Relaxed structures: I41/amd GdVO4(110) on Fm-3m RbCl(100)

4 cells of GdVO4(110) on 6 of RbCl(100), with [001] along [001]; the film is strained by +3.8% and −2.9% in the plane and +0.5% along its normal. The learned potential PET-MAD placed the film on the substrate, for up to three pairs of terminations. DFT then relaxed up to 6 Å on each side of the interface, with the rest of the substrate held and the rest of the film rigid, and the same atoms of each slab alone.

The interface (36 Cl, 32 Gd, 128 O, 36 Rb and 32 V atoms), relaxed in r2SCAN+rVV10:
264
Lattice="4.634 4.634 0 -13.902 13.902 0 0 0 51.2" pbc="T T F"
Cl -0.005 0.005 6.509
Rb -2.32 2.321 6.512
Rb 2.314 2.321 6.512
Cl -4.639 4.639 6.509
Cl -0.005 4.639 6.509
Rb -6.954 6.955 6.512
Rb -2.32 6.955 6.512
Cl -9.273 9.273 6.509
Cl -4.639 9.273 6.509
Rb -11.588 11.589 6.512
Rb -6.954 11.589 6.512
Cl -9.273 13.907 6.509
Rb 0.008 0.008 9.769
Cl -2.314 2.325 9.759
Cl 2.32 2.324 9.759
Rb -4.626 4.642 9.769
Rb 0.008 4.642 9.769
Cl -6.948 6.958 9.759
Cl -2.314 6.958 9.759
Rb -9.26 9.276 9.769
Rb -4.626 9.276 9.769
Cl -11.582 11.592 9.759
Cl -6.948 11.592 9.759
Rb -9.26 13.91 9.769
Cl 0 0 13.054
Rb -2.317 2.317 13.054
Rb 2.317 2.317 13.054
Cl -4.634 4.634 13.054
Cl 0 4.634 13.054
Rb -6.951 6.951 13.054
Rb -2.317 6.951 13.054
Cl -9.268 9.268 13.054
Cl -4.634 9.268 13.054
Rb -11.585 11.585 13.054
Rb -6.951 11.585 13.054
Cl -9.268 13.902 13.054
Rb 0 0 16.331
Cl -2.317 2.317 16.331
Cl 2.317 2.317 16.331
Rb -4.634 4.634 16.331
Rb 0 4.634 16.331
Cl -6.951 6.951 16.331
Cl -2.317 6.951 16.331
Rb -9.268 9.268 16.331
Rb -4.634 9.268 16.331
Cl -11.585 11.585 16.331
Cl -6.951 11.585 16.331
Rb -9.268 13.902 16.331
Cl -4.476 4.876 19.53
Rb -6.981 11.571 19.473
Cl -9.438 18.294 19.52
Rb 2.058 2.123 19.645
Cl -0.017 4.638 19.635
Rb 2.309 6.946 19.641
Rb -2.088 7.159 19.644
Cl -4.385 9.427 19.585
Cl -9.564 13.74 19.576
Cl -4.662 13.883 19.64
Rb -7.156 15.943 19.628
Rb -6.78 7.209 19.656
Cl -7.03 11.57 22.455
Rb -3.965 5.256 22.67
Rb -9.895 17.854 22.654
Cl 2.32 6.931 22.838
Rb -4.072 10.014 22.842
Rb -9.955 13.137 22.819
Rb -0.041 4.66 22.99
Rb -4.705 13.88 23.01
Cl -1.7 7.705 23.238
Cl -7.654 15.249 23.344
Cl -12.258 15.497 23.277
Cl -6.372 7.904 23.369
O 1.418 4.028 25.206
O 4.25 4.374 25.198
O -4.479 4.957 25.209
O -1.671 5.269 25.154
O -5.497 10.594 25.162
O -8.598 12.604 25.165
O -2.794 10.598 25.375
O -11.309 12.581 25.356
Gd 0.581 1.754 26.077
V 2.833 4.132 26.097
V -3.051 5.176 26.093
Gd -0.788 7.562 26.081
Gd -6.435 8.661 26.168
V -4.181 10.875 26.191
V -9.924 12.328 26.184
Gd -7.665 14.546 26.166
O -10.156 10.656 26.803
O -3.948 12.553 26.794
O -2.891 6.741 26.896
O -11.206 16.467 26.894
O -3.213 3.714 27.019
O 2.998 5.576 27.041
O -9.606 13.693 27.235
O -4.511 9.518 27.251
O -0.214 3.214 27.638
O -0.002 6.081 27.626
O -7.26 10.181 27.624
O -6.85 13.029 27.625
O -5.778 7.153 27.681
O -1.452 8.916 27.722
O -12.656 14.29 27.714
O -8.327 16.053 27.679
Gd -4.738 13.919 28.506
V -0.107 4.652 28.565
Gd 2.211 6.971 28.609
Gd -3.594 8.035 28.638
V -1.274 10.369 28.622
V -7.056 11.604 28.568
V -12.836 12.84 28.618
Gd -10.516 15.17 28.636
O -1.539 4.518 29.497
O 1.321 4.793 29.503
O -4.458 5.889 29.521
O -8.495 11.508 29.48
O -5.616 11.7 29.479
O -9.653 17.32 29.518
O -2.678 10.287 29.568
O -11.433 12.923 29.566
O -0.957 1.632 30.242
O 0.743 7.678 30.237
O -7.898 8.581 30.201
O -6.215 14.627 30.2
O 1.915 1.914 30.25
O -2.128 7.394 30.255
O -5.032 8.817 30.262
O -9.081 14.391 30.263
V 0.474 1.757 31.16
Gd 2.791 4.072 31.16
Gd -3.001 5.231 31.16
V -0.684 7.549 31.16
V -6.477 8.708 31.16
Gd -4.16 11.024 31.16
Gd -9.952 12.182 31.16
V -7.635 14.5 31.16
O 0.325 0.325 32.093
O 0.627 3.187 32.096
O -0.833 6.117 32.093
O -6.626 7.276 32.093
O -0.531 8.979 32.096
O -6.324 10.138 32.096
O -7.784 13.068 32.093
O -7.482 15.93 32.096
O -2.27 3.767 32.768
O 2.063 5.538 32.767
O -3.729 6.697 32.767
O -3.429 9.56 32.768
O -9.221 10.718 32.768
O -4.888 12.489 32.767
O -10.681 13.648 32.767
O -10.38 16.511 32.768
Gd -0.104 4.654 33.701
V 2.213 6.969 33.702
V -3.58 8.128 33.702
Gd -1.262 10.446 33.701
Gd -7.055 11.605 33.701
V -4.738 13.92 33.702
V -10.531 15.079 33.702
Gd -8.213 17.397 33.701
O -0.99 2.475 34.636
O 0.78 6.83 34.636
O -5.012 7.988 34.636
O -2.148 8.268 34.636
O -7.941 9.427 34.636
O -6.171 13.781 34.636
O -11.963 14.939 34.636
O -9.099 15.219 34.636
O 1.358 3.934 35.312
O -4.434 5.093 35.312
O -1.57 5.374 35.31
O -5.593 10.885 35.312
O -2.728 11.166 35.31
O -11.385 12.043 35.312
O -8.521 12.325 35.31
O -9.68 18.117 35.31
Gd 0.474 1.755 36.246
V 2.791 4.074 36.245
V -3.001 5.232 36.245
Gd -0.684 7.548 36.246
Gd -6.477 8.707 36.246
V -4.16 11.025 36.245
V -9.952 12.183 36.245
Gd -7.635 14.499 36.246
O 2.642 2.642 37.179
O -3.15 3.8 37.179
O 2.944 5.504 37.182
O -2.848 6.662 37.182
O -4.309 9.593 37.179
O -10.101 10.751 37.179
O -4.007 12.455 37.182
O -9.799 13.614 37.182
O -0.254 3.221 37.852
O 0.047 6.084 37.853
O -5.746 7.243 37.853
O -1.412 9.014 37.852
O -7.205 10.172 37.852
O -6.904 13.035 37.853
O -12.697 14.194 37.853
O -8.364 15.965 37.852
V -0.104 4.652 38.787
Gd 2.213 6.971 38.787
Gd -3.579 8.129 38.787
V -1.263 10.445 38.787
V -7.055 11.603 38.787
Gd -4.738 13.922 38.787
Gd -10.53 15.08 38.787
V -8.214 17.396 38.787
O -1.542 4.507 39.71
O 1.332 4.799 39.711
O -4.46 5.957 39.711
O -2.701 10.299 39.71
O -8.493 11.458 39.71
O -5.619 11.75 39.711
O -11.411 12.908 39.711
O -9.652 17.25 39.71
O -0.954 1.623 40.372
O -2.113 7.416 40.372
O 0.744 7.685 40.368
O -7.906 8.574 40.372
O -5.048 8.844 40.368
O -9.064 14.367 40.372
O -6.207 14.636 40.368
O -11.999 15.795 40.368
V 0.475 1.757 41.286
Gd 2.791 4.072 41.331
Gd -3.001 5.231 41.331
V -0.683 7.55 41.286
V -6.476 8.708 41.286
Gd -4.16 11.023 41.331
Gd -9.952 12.182 41.331
V -7.634 14.501 41.286
O 0.608 3.209 42.198
O -0.811 6.098 42.197
O -6.604 7.256 42.197
O -0.551 9.001 42.198
O -6.343 10.16 42.198
O -7.762 13.049 42.197
O -13.555 14.207 42.197
O -7.502 15.952 42.198
O -2.322 3.838 42.94
O 2.118 5.465 42.944
O -3.675 6.623 42.944
O -3.48 9.631 42.94
O -9.273 10.789 42.94
O -4.833 12.416 42.944
O -10.626 13.574 42.944
O -10.431 16.582 42.94
Gd -0.096 4.658 43.683
Gd -1.254 10.45 43.683
Gd -7.047 11.609 43.683
Gd -8.205 17.401 43.683
V 2.215 6.972 43.883
V -3.578 8.13 43.883
V -4.736 13.923 43.883
V -10.529 15.081 43.883
O 0.801 6.64 44.749
O -4.991 7.799 44.749
O -6.15 13.591 44.749
O -11.942 14.75 44.749
O -1.011 2.668 44.753
O -2.169 8.461 44.753
O -7.962 9.62 44.753
O -9.12 15.412 44.753

The strained slab of I41/amd GdVO4(110) alone (32 Gd, 128 O and 32 V atoms), relaxed in r2SCAN+rVV10:
192
Lattice="4.634 4.634 0 -13.902 13.902 0 0 0 33.6" pbc="T T F"
O 1.376 3.744 6.957
O 4.198 4.403 6.957
O -4.416 4.903 6.958
O -1.594 5.562 6.956
O -5.575 10.696 6.957
O -2.753 11.355 6.957
O -11.368 11.853 6.957
O -8.546 12.512 6.957
V 2.787 4.074 7.829
V -3.005 5.233 7.829
V -4.164 11.025 7.829
V -9.957 12.183 7.829
Gd 0.47 1.757 7.992
Gd -0.688 7.549 7.992
Gd -6.48 8.708 7.991
Gd -7.64 14.5 7.991
O -3.089 3.741 8.77
O 2.873 5.566 8.77
O -2.919 6.724 8.771
O -4.248 9.533 8.77
O -10.04 10.692 8.771
O -4.078 12.517 8.771
O -9.871 13.676 8.77
O -11.199 16.485 8.771
O -0.24 3.196 9.532
O 0.024 6.109 9.53
O -5.769 7.268 9.53
O -1.398 8.989 9.532
O -7.191 10.147 9.532
O -6.928 13.06 9.53
O -12.72 14.219 9.53
O -8.35 15.94 9.532
V -0.109 4.653 10.438
Gd 2.208 6.97 10.414
Gd -3.584 8.129 10.414
V -1.267 10.446 10.438
V -7.06 11.604 10.438
Gd -4.743 13.921 10.414
Gd -10.535 15.079 10.414
V -8.218 17.396 10.438
O -1.531 4.526 11.364
O 1.313 4.781 11.365
O -4.48 5.94 11.365
O -2.689 10.319 11.363
O -8.482 11.477 11.364
O -5.638 11.732 11.365
O -11.431 12.89 11.364
O -9.64 17.27 11.364
O -0.963 1.622 12.062
O -2.122 7.414 12.062
O 0.744 7.686 12.06
O -7.914 8.573 12.062
O -5.049 8.845 12.06
O -9.073 14.365 12.062
O -6.207 14.637 12.06
O -12 15.796 12.06
V 0.47 1.757 12.987
Gd 2.787 4.073 12.987
Gd -3.005 5.231 12.987
V -0.688 7.55 12.987
V -6.481 8.708 12.987
Gd -4.164 11.024 12.987
Gd -9.956 12.182 12.987
V -7.639 14.501 12.987
O 0.321 0.325 13.921
O 0.623 3.187 13.924
O -0.837 6.118 13.921
O -6.63 7.276 13.921
O -0.535 8.98 13.924
O -6.328 10.138 13.924
O -7.788 13.069 13.921
O -7.486 15.931 13.924
O -2.274 3.767 14.595
O 2.059 5.539 14.594
O -3.733 6.697 14.594
O -3.433 9.56 14.595
O -9.225 10.719 14.595
O -4.892 12.49 14.594
O -10.684 13.648 14.594
O -10.384 16.511 14.595
Gd -0.108 4.654 15.528
V 2.209 6.969 15.529
V -3.584 8.128 15.529
Gd -1.266 10.447 15.528
Gd -7.059 11.605 15.528
V -4.742 13.92 15.529
V -10.535 15.079 15.529
Gd -8.217 17.398 15.528
O -0.994 2.476 16.463
O 0.776 6.83 16.463
O -5.016 7.989 16.463
O -2.152 8.268 16.463
O -7.945 9.427 16.463
O -6.175 13.781 16.463
O -11.967 14.94 16.463
O -9.103 15.219 16.463
O 1.354 3.934 17.14
O 4.218 4.216 17.137
O -4.438 5.093 17.14
O -1.574 5.374 17.137
O -5.597 10.885 17.14
O -2.732 11.167 17.137
O -11.389 12.044 17.14
O -8.525 12.325 17.137
Gd 0.47 1.756 18.073
V 2.787 4.074 18.073
V -3.005 5.233 18.073
Gd -0.688 7.548 18.073
Gd -6.481 8.707 18.073
V -4.164 11.025 18.073
V -9.956 12.184 18.073
Gd -7.639 14.499 18.073
O 2.638 2.642 19.007
O -3.154 3.801 19.007
O 2.94 5.504 19.009
O -2.852 6.663 19.009
O -4.313 9.593 19.007
O -10.105 10.752 19.007
O -4.011 12.455 19.009
O -9.803 13.614 19.009
O -0.258 3.222 19.68
O 0.043 6.084 19.681
O -5.75 7.243 19.681
O -1.417 9.014 19.68
O -7.209 10.173 19.68
O -6.908 13.035 19.681
O -12.701 14.194 19.681
O -8.367 15.965 19.68
V -0.108 4.652 20.615
Gd 2.209 6.971 20.614
Gd -3.583 8.13 20.614
V -1.267 10.445 20.615
V -7.059 11.603 20.615
Gd -4.742 13.922 20.614
Gd -10.534 15.081 20.614
V -8.218 17.396 20.615
O -1.546 4.507 21.537
O 1.328 4.799 21.538
O -4.464 5.958 21.538
O -2.705 10.299 21.537
O -8.497 11.458 21.537
O -5.623 11.75 21.538
O -11.415 12.909 21.538
O -9.656 17.25 21.537
O -0.959 1.623 22.2
O -2.117 7.416 22.2
O 0.74 7.685 22.196
O -7.91 8.575 22.2
O -5.052 8.844 22.196
O -9.068 14.367 22.2
O -6.211 14.636 22.196
O -12.003 15.795 22.196
V 0.471 1.758 23.113
V -0.687 7.55 23.113
V -6.48 8.709 23.113
V -7.638 14.501 23.113
Gd 2.787 4.073 23.159
Gd -3.005 5.231 23.159
Gd -4.164 11.024 23.159
Gd -9.956 12.182 23.159
O 0.604 3.209 24.025
O -0.815 6.098 24.024
O -6.608 7.257 24.024
O -0.555 9.002 24.025
O -6.347 10.16 24.025
O -7.766 13.049 24.024
O -13.559 14.208 24.024
O -7.506 15.953 24.025
O -2.326 3.839 24.767
O 2.114 5.465 24.771
O -3.679 6.624 24.771
O -3.484 9.631 24.767
O -9.277 10.79 24.767
O -4.837 12.416 24.771
O -10.63 13.575 24.771
O -10.435 16.582 24.767
Gd -0.1 4.658 25.51
Gd -1.258 10.451 25.51
Gd -7.051 11.609 25.51
Gd -8.209 17.402 25.51
V 2.211 6.972 25.71
V -3.582 8.131 25.71
V -4.74 13.923 25.71
V -10.533 15.082 25.71
O -1.015 2.669 26.58
O 0.797 6.641 26.576
O -4.995 7.799 26.576
O -2.173 8.461 26.58
O -7.966 9.62 26.58
O -6.154 13.592 26.576
O -11.946 14.75 26.576
O -9.124 15.412 26.58
